Relaxed structures from a DFT study of cyclo[CH2CHCHCHCHCH] adsorbed on Ru(10-15)

They can include metastable forms and reference structures, such as a clean host or a free molecule. Learned potentials proposed many of the starting structures, and made any amorphous part.

A slab (C6H7Ru80), relaxed in rev-vdW-DF2 with the first 40 atoms held:
93
Lattice="12.5651 0 0 -1.1695 10.7792 0 0 0 25" pbc="T T F"
Ru 6.883 0.747 6
Ru 6.591 3.442 6
Ru 6.299 6.136 6
Ru 6.006 8.831 6
Ru 0.308 0.034 6.134
Ru 0.016 2.728 6.134
Ru -0.276 5.423 6.134
Ru -0.569 8.118 6.134
Ru 4.544 1.856 6.803
Ru 4.252 4.551 6.803
Ru 3.96 7.246 6.803
Ru 3.667 9.941 6.803
Ru 10.535 1.143 6.937
Ru 10.242 3.838 6.937
Ru 9.95 6.533 6.937
Ru 9.657 9.227 6.937
Ru 2.498 0.271 7.607
Ru 2.205 2.966 7.607
Ru 1.913 5.661 7.607
Ru 1.621 8.355 7.607
Ru 8.196 2.252 7.741
Ru 7.903 4.947 7.741
Ru 7.611 7.642 7.741
Ru 7.318 10.337 7.741
Ru 0.159 1.381 8.411
Ru -0.134 4.075 8.411
Ru -0.426 6.77 8.411
Ru -0.718 9.465 8.411
Ru 6.149 0.667 8.544
Ru 5.857 3.362 8.544
Ru 5.564 6.057 8.544
Ru 5.272 8.752 8.544
Ru 10.385 2.49 9.214
Ru 10.092 5.185 9.214
Ru 9.8 7.88 9.214
Ru 9.508 10.574 9.214
Ru 3.81 1.777 9.348
Ru 3.518 4.471 9.348
Ru 3.225 7.166 9.348
Ru 2.933 9.861 9.348
Ru 8.344 0.905 9.999
Ru 8.054 3.606 10.005
Ru 7.767 6.296 10.009
Ru 7.471 8.985 10.005
Ru 1.768 0.191 10.121
Ru 1.475 2.886 10.121
Ru 1.189 5.578 10.117
Ru 0.896 8.279 10.117
Ru 6.001 2.016 10.793
Ru 5.712 4.71 10.793
Ru 5.42 7.406 10.794
Ru 5.126 10.1 10.793
Ru 11.971 1.3 10.947
Ru 11.681 3.985 10.944
Ru 11.381 6.688 10.935
Ru 11.094 9.393 10.946
Ru 3.934 0.424 11.645
Ru 3.639 3.123 11.647
Ru 3.35 5.82 11.644
Ru 3.059 8.507 11.644
Ru 9.613 2.413 11.71
Ru 9.338 5.095 11.743
Ru 9.043 7.806 11.744
Ru 8.737 10.483 11.711
Ru 1.618 1.539 12.311
Ru 1.295 4.249 12.32
Ru 0.993 6.923 12.315
Ru 0.716 9.598 12.32
Ru 7.548 0.82 12.466
Ru 7.257 3.517 12.47
Ru 6.967 6.21 12.471
Ru 6.673 8.905 12.471
Ru 11.911 2.664 13.141
Ru 11.601 5.379 13.079
Ru 11.316 8.013 13.078
Ru 11.039 10.728 13.144
Ru 5.328 1.944 13.231
Ru 5.029 4.637 13.229
Ru 4.742 7.33 13.233
Ru 4.448 10.025 13.23
H 2.075 1.608 14.874
H 9.745 0.994 14.975
C 10.826 1.129 15.045
C 0.507 0.132 15.168
C 11.343 2.454 15.208
C 0.194 2.655 15.174
C 10.482 10.755 15.225
C 1.126 1.489 15.441
H 10.647 3.263 15.446
H 0.572 3.63 15.493
H 10.009 9.8 15.467
H -0.051 10.056 15.47
H 1.436 1.524 16.51

A slab (C6H7Ru80), relaxed in rev-vdW-DF2 with the first 40 atoms held:
93
Lattice="12.5651 0 0 -1.1695 10.7792 0 0 0 25" pbc="T T F"
Ru 6.883 0.747 6
Ru 6.591 3.442 6
Ru 6.299 6.136 6
Ru 6.006 8.831 6
Ru 0.308 0.034 6.134
Ru 0.016 2.728 6.134
Ru -0.276 5.423 6.134
Ru -0.569 8.118 6.134
Ru 4.544 1.856 6.803
Ru 4.252 4.551 6.803
Ru 3.96 7.246 6.803
Ru 3.667 9.941 6.803
Ru 10.535 1.143 6.937
Ru 10.242 3.838 6.937
Ru 9.95 6.533 6.937
Ru 9.657 9.227 6.937
Ru 2.498 0.271 7.607
Ru 2.205 2.966 7.607
Ru 1.913 5.661 7.607
Ru 1.621 8.355 7.607
Ru 8.196 2.252 7.741
Ru 7.903 4.947 7.741
Ru 7.611 7.642 7.741
Ru 7.318 10.337 7.741
Ru 0.159 1.381 8.411
Ru -0.134 4.075 8.411
Ru -0.426 6.77 8.411
Ru -0.718 9.465 8.411
Ru 6.149 0.667 8.544
Ru 5.857 3.362 8.544
Ru 5.564 6.057 8.544
Ru 5.272 8.752 8.544
Ru 10.385 2.49 9.214
Ru 10.092 5.185 9.214
Ru 9.8 7.88 9.214
Ru 9.508 10.574 9.214
Ru 3.81 1.777 9.348
Ru 3.518 4.471 9.348
Ru 3.225 7.166 9.348
Ru 2.933 9.861 9.348
Ru 8.344 0.907 10.016
Ru 8.052 3.602 10.017
Ru 7.765 6.296 10.007
Ru 7.469 8.991 10.01
Ru 1.761 0.19 10.111
Ru 1.474 2.889 10.11
Ru 1.186 5.581 10.113
Ru 0.89 8.274 10.112
Ru 6 2.012 10.792
Ru 5.714 4.714 10.794
Ru 5.42 7.403 10.794
Ru 5.118 10.093 10.772
Ru 11.97 1.301 10.933
Ru 11.68 3.995 10.931
Ru 11.387 6.689 10.932
Ru 11.093 9.382 10.932
Ru 3.895 0.424 11.602
Ru 3.632 3.118 11.642
Ru 3.041 8.519 11.639
Ru 9.64 2.412 11.723
Ru 9.338 5.104 11.746
Ru 3.342 5.823 11.66
Ru 9.041 7.801 11.747
Ru 8.768 10.492 11.719
Ru 1.578 1.534 12.32
Ru 1.287 4.23 12.326
Ru 0.997 6.923 12.325
Ru 0.695 9.613 12.324
Ru 7.608 0.834 12.54
Ru 7.264 3.541 12.47
Ru 6.976 6.219 12.47
Ru 6.688 8.882 12.463
Ru 11.893 2.654 13.08
Ru 11.592 5.346 13.078
Ru 11.299 8.044 13.079
Ru 11.011 10.74 13.081
Ru 5.013 4.663 13.217
Ru 4.733 7.315 13.221
Ru 4.37 10.025 13.235
Ru 5.249 1.984 13.262
C 8.268 1.187 14.615
H 9.361 1.267 14.601
H 7.265 9.796 14.746
C 6.567 10.649 14.73
H 7.839 3.294 14.875
C 6.036 2.137 15.25
C 5.202 10.412 15.16
C 5.506 0.796 15.285
C 7.538 2.314 15.312
H 4.51 0.636 15.706
H 5.455 2.887 15.802
H 4.987 9.517 15.754
H 7.871 2.362 16.374

A slab (C6H7Ru80), relaxed in rev-vdW-DF2 with the first 40 atoms held:
93
Lattice="12.5651 0 0 -1.1695 10.7792 0 0 0 25" pbc="T T F"
Ru 6.883 0.747 6
Ru 6.591 3.442 6
Ru 6.299 6.136 6
Ru 6.006 8.831 6
Ru 0.308 0.034 6.134
Ru 0.016 2.728 6.134
Ru -0.276 5.423 6.134
Ru -0.569 8.118 6.134
Ru 4.544 1.856 6.803
Ru 4.252 4.551 6.803
Ru 3.96 7.246 6.803
Ru 3.667 9.941 6.803
Ru 10.535 1.143 6.937
Ru 10.242 3.838 6.937
Ru 9.95 6.533 6.937
Ru 9.657 9.227 6.937
Ru 2.498 0.271 7.607
Ru 2.205 2.966 7.607
Ru 1.913 5.661 7.607
Ru 1.621 8.355 7.607
Ru 8.196 2.252 7.741
Ru 7.903 4.947 7.741
Ru 7.611 7.642 7.741
Ru 7.318 10.337 7.741
Ru 0.159 1.381 8.411
Ru -0.134 4.075 8.411
Ru -0.426 6.77 8.411
Ru -0.718 9.465 8.411
Ru 6.149 0.667 8.544
Ru 5.857 3.362 8.544
Ru 5.564 6.057 8.544
Ru 5.272 8.752 8.544
Ru 10.385 2.49 9.214
Ru 10.092 5.185 9.214
Ru 9.8 7.88 9.214
Ru 9.508 10.574 9.214
Ru 3.81 1.777 9.348
Ru 3.518 4.471 9.348
Ru 3.225 7.166 9.348
Ru 2.933 9.861 9.348
Ru 8.347 0.904 10.003
Ru 8.051 3.6 10.002
Ru 7.762 6.3 10.007
Ru 7.473 8.991 10.01
Ru 1.769 0.196 10.119
Ru 1.475 2.888 10.124
Ru 1.181 5.583 10.117
Ru 0.893 8.275 10.115
Ru 6.003 2.015 10.793
Ru 5.711 4.711 10.792
Ru 5.419 7.405 10.794
Ru 5.127 10.102 10.793
Ru 11.97 1.299 10.937
Ru 11.691 3.99 10.94
Ru 11.087 9.381 10.94
Ru 11.386 6.679 10.957
Ru 3.925 0.428 11.647
Ru 3.637 3.12 11.643
Ru 3.347 5.822 11.648
Ru 3.052 8.514 11.642
Ru 9.621 2.399 11.716
Ru 9.322 5.1 11.721
Ru 9.044 7.8 11.736
Ru 8.748 10.498 11.741
Ru 1.589 1.526 12.325
Ru 1.324 4.239 12.316
Ru 1.026 6.963 12.316
Ru 0.7 9.612 12.321
Ru 7.549 0.82 12.469
Ru 7.254 3.516 12.469
Ru 6.966 6.211 12.469
Ru 6.668 8.905 12.471
Ru 11.908 2.664 13.13
Ru 11.321 8.071 13.083
Ru 11.002 10.723 13.083
Ru 5.321 1.942 13.229
Ru 5.031 4.638 13.227
Ru 11.571 5.357 13.155
Ru 4.736 7.334 13.231
Ru 4.442 10.027 13.23
H 9.112 3.322 14.637
C 10.251 5.133 14.945
H 9.393 5.81 14.973
C 11.145 2.778 15.149
C -0.109 3.347 15.176
C 0.073 4.795 15.166
C 9.943 3.685 15.27
H 1.081 5.187 15.322
C 11.526 5.669 15.303
H 0.752 2.74 15.47
H 11.022 1.768 15.553
H 11.672 6.712 15.6
H 9.563 3.639 16.316

A slab (C6H7Ru80), relaxed in rev-vdW-DF2 with the first 40 atoms held:
93
Lattice="12.5651 0 0 -1.1695 10.7792 0 0 0 25" pbc="T T F"
Ru 6.883 0.747 6
Ru 6.591 3.442 6
Ru 6.299 6.136 6
Ru 6.006 8.831 6
Ru 0.308 0.034 6.134
Ru 0.016 2.728 6.134
Ru -0.276 5.423 6.134
Ru -0.569 8.118 6.134
Ru 4.544 1.856 6.803
Ru 4.252 4.551 6.803
Ru 3.96 7.246 6.803
Ru 3.667 9.941 6.803
Ru 10.535 1.143 6.937
Ru 10.242 3.838 6.937
Ru 9.95 6.533 6.937
Ru 9.657 9.227 6.937
Ru 2.498 0.271 7.607
Ru 2.205 2.966 7.607
Ru 1.913 5.661 7.607
Ru 1.621 8.355 7.607
Ru 8.196 2.252 7.741
Ru 7.903 4.947 7.741
Ru 7.611 7.642 7.741
Ru 7.318 10.337 7.741
Ru 0.159 1.381 8.411
Ru -0.134 4.075 8.411
Ru -0.426 6.77 8.411
Ru -0.718 9.465 8.411
Ru 6.149 0.667 8.544
Ru 5.857 3.362 8.544
Ru 5.564 6.057 8.544
Ru 5.272 8.752 8.544
Ru 10.385 2.49 9.214
Ru 10.092 5.185 9.214
Ru 9.8 7.88 9.214
Ru 9.508 10.574 9.214
Ru 3.81 1.777 9.348
Ru 3.518 4.471 9.348
Ru 3.225 7.166 9.348
Ru 2.933 9.861 9.348
Ru 8.347 0.904 10.003
Ru 8.052 3.6 10.002
Ru 7.763 6.299 10.007
Ru 7.473 8.991 10.01
Ru 1.769 0.196 10.119
Ru 1.475 2.888 10.123
Ru 1.181 5.583 10.118
Ru 0.893 8.275 10.115
Ru 6.004 2.015 10.793
Ru 5.711 4.711 10.792
Ru 5.419 7.405 10.794
Ru 5.127 10.102 10.793
Ru 11.971 1.299 10.937
Ru 11.691 3.99 10.939
Ru 11.088 9.381 10.939
Ru 11.386 6.678 10.957
Ru 3.926 0.428 11.647
Ru 3.637 3.12 11.643
Ru 3.347 5.822 11.647
Ru 3.052 8.514 11.642
Ru 9.621 2.4 11.717
Ru 9.324 5.101 11.723
Ru 9.044 7.799 11.737
Ru 8.748 10.498 11.742
Ru 1.591 1.524 12.324
Ru 1.327 4.239 12.316
Ru 1.026 6.963 12.316
Ru 0.699 9.613 12.321
Ru 7.549 0.82 12.469
Ru 7.255 3.516 12.469
Ru 6.967 6.211 12.469
Ru 6.669 8.905 12.471
Ru 11.906 2.662 13.127
Ru 11.32 8.07 13.082
Ru 11.001 10.722 13.082
Ru 5.322 1.942 13.229
Ru 5.031 4.638 13.228
Ru 11.576 5.357 13.156
Ru 4.737 7.333 13.231
Ru 4.442 10.027 13.23
H 9.118 3.354 14.655
C 10.297 5.14 14.968
H 9.455 5.836 15.018
C 11.144 2.764 15.147
C -0.097 3.302 15.173
C 0.115 4.744 15.157
C 9.961 3.696 15.284
H 1.134 5.114 15.297
C 11.59 5.643 15.307
H 10.998 1.752 15.541
H 0.751 2.677 15.465
H 11.766 6.681 15.605
H 9.589 3.649 16.332

A slab (C6H7Ru80), relaxed in rev-vdW-DF2 with the first 40 atoms held:
93
Lattice="12.5651 0 0 -1.1695 10.7792 0 0 0 25" pbc="T T F"
Ru 6.883 0.747 6
Ru 6.591 3.442 6
Ru 6.299 6.136 6
Ru 6.006 8.831 6
Ru 0.308 0.034 6.134
Ru 0.016 2.728 6.134
Ru -0.276 5.423 6.134
Ru -0.569 8.118 6.134
Ru 4.544 1.856 6.803
Ru 4.252 4.551 6.803
Ru 3.96 7.246 6.803
Ru 3.667 9.941 6.803
Ru 10.535 1.143 6.937
Ru 10.242 3.838 6.937
Ru 9.95 6.533 6.937
Ru 9.657 9.227 6.937
Ru 2.498 0.271 7.607
Ru 2.205 2.966 7.607
Ru 1.913 5.661 7.607
Ru 1.621 8.355 7.607
Ru 8.196 2.252 7.741
Ru 7.903 4.947 7.741
Ru 7.611 7.642 7.741
Ru 7.318 10.337 7.741
Ru 0.159 1.381 8.411
Ru -0.134 4.075 8.411
Ru -0.426 6.77 8.411
Ru -0.718 9.465 8.411
Ru 6.149 0.667 8.544
Ru 5.857 3.362 8.544
Ru 5.564 6.057 8.544
Ru 5.272 8.752 8.544
Ru 10.385 2.49 9.214
Ru 10.092 5.185 9.214
Ru 9.8 7.88 9.214
Ru 9.508 10.574 9.214
Ru 3.81 1.777 9.348
Ru 3.518 4.471 9.348
Ru 3.225 7.166 9.348
Ru 2.933 9.861 9.348
Ru 8.347 0.907 10.006
Ru 8.056 3.601 10.006
Ru 7.762 6.295 10.004
Ru 7.468 8.992 10.007
Ru 1.769 0.188 10.124
Ru 1.479 2.885 10.124
Ru 1.179 5.575 10.11
Ru 0.889 8.267 10.126
Ru 6.004 2.016 10.794
Ru 5.709 4.71 10.794
Ru 5.416 7.405 10.794
Ru 5.125 10.101 10.793
Ru 11.964 1.297 10.935
Ru 11.676 3.989 10.932
Ru 11.381 6.689 10.902
Ru 11.083 9.386 10.927
Ru 3.925 0.427 11.645
Ru 3.634 3.118 11.647
Ru 3.346 5.822 11.641
Ru 3.056 8.508 11.643
Ru 9.622 2.407 11.746
Ru 9.333 5.11 11.746
Ru 9.031 7.792 11.73
Ru 8.748 10.492 11.742
Ru 1.565 1.538 12.325
Ru 1.291 4.194 12.323
Ru 0.695 9.635 12.32
Ru 0.991 6.942 12.38
Ru 7.551 0.823 12.47
Ru 7.261 3.516 12.47
Ru 6.967 6.205 12.472
Ru 6.673 8.912 12.47
Ru 11.878 2.618 13.079
Ru 11.548 5.334 13.103
Ru 11.224 8.057 13.106
Ru 11.002 10.755 13.078
Ru 5.323 1.942 13.23
Ru 5.028 4.638 13.226
Ru 4.752 7.33 13.234
Ru 4.441 10.022 13.226
C 1.454 7.005 14.519
H 2.555 6.999 14.588
C 0.852 5.708 14.716
H 1.505 4.825 14.778
H 1.171 9.126 14.893
C -0.72 8.086 15.14
C -0.508 5.579 15.16
C 11.239 6.775 15.188
C 0.791 8.152 15.261
H 10.209 6.676 15.535
H 11.733 4.679 15.689
H 11.291 8.877 15.661
H 1.081 8.1 16.336
